Relaxed surfaces of PbZrO3 (P21/c)

Miller indices refer to the conventional cell with roughly a = 10.7 Å, b = 5.3 Å, c = 5.4 Å, beta = 94.0°. A slab's termination, or an adsorbate's site, needn't be the most stable one. Unless it was free, the lattice is the bulk crystal's, which may come from another functional.

A (100) slab (12 O, 4 Pb and 4 Zr atoms), relaxed in r2SCAN:
20
Lattice="5.2954 0 0 0 5.4493 0 0 0 22.5205" pbc="T T F"
Pb 0.181 0.967 7.499
Pb 2.466 3.691 7.499
O 3.962 2.254 8.497
O 3.981 4.978 8.497
O 1.285 2.413 8.975
O 1.363 5.137 8.975
Zr 2.855 0.994 9.878
Zr 5.088 3.719 9.878
O 4.34 0.018 10.948
O 3.603 2.743 10.948
O 1.693 1.08 11.573
O 0.955 3.804 11.573
Zr 0.207 0.103 12.643
Zr 2.44 2.828 12.643
O 4.01 1.41 13.545
O 3.933 4.134 13.545
O 1.334 1.569 14.024
O 1.314 4.293 14.024
Pb 2.829 0.131 15.021
Pb 5.114 2.856 15.021
